Relaxed crystal structures

Sc2CoAl4Si2 (I4/mmm), relaxed in r2SCAN:
{"group": "I4/mmm", "cell": {"a": 3.982, "c": 18.628}, "sites": [["Sc", "4e", 0, 0, 0.1857], ["Co", "2a", 0, 0, 0], ["Al", "8g", 0, 0.5, 0.0694], ["Si", "4e", 0, 0, 0.3329]]}

ScAlSi (Cmcm), no spin, relaxed in r2SCAN:
{"group": "Cmcm", "cell": {"a": 4.091, "b": 14.124, "c": 3.615}, "sites": [["Sc", "4c", 0, 0.0888, 0.25], ["Al", "4c", 0, 0.7374, 0.25], ["Si", "4c", 0, 0.4376, 0.25]]}

ScAl (Cmcm), relaxed in r2SCAN:
{"group": "Cmcm", "cell": {"a": 3.25, "b": 21.328, "c": 4.545}, "sites": [["Sc", "4c", 0, 0.0441, 0.25], ["Sc", "4c", 0, 0.7971, 0.25], ["Al", "4c", 0, 0.4182, 0.25], ["Al", "4c", 0, 0.6577, 0.25]]}
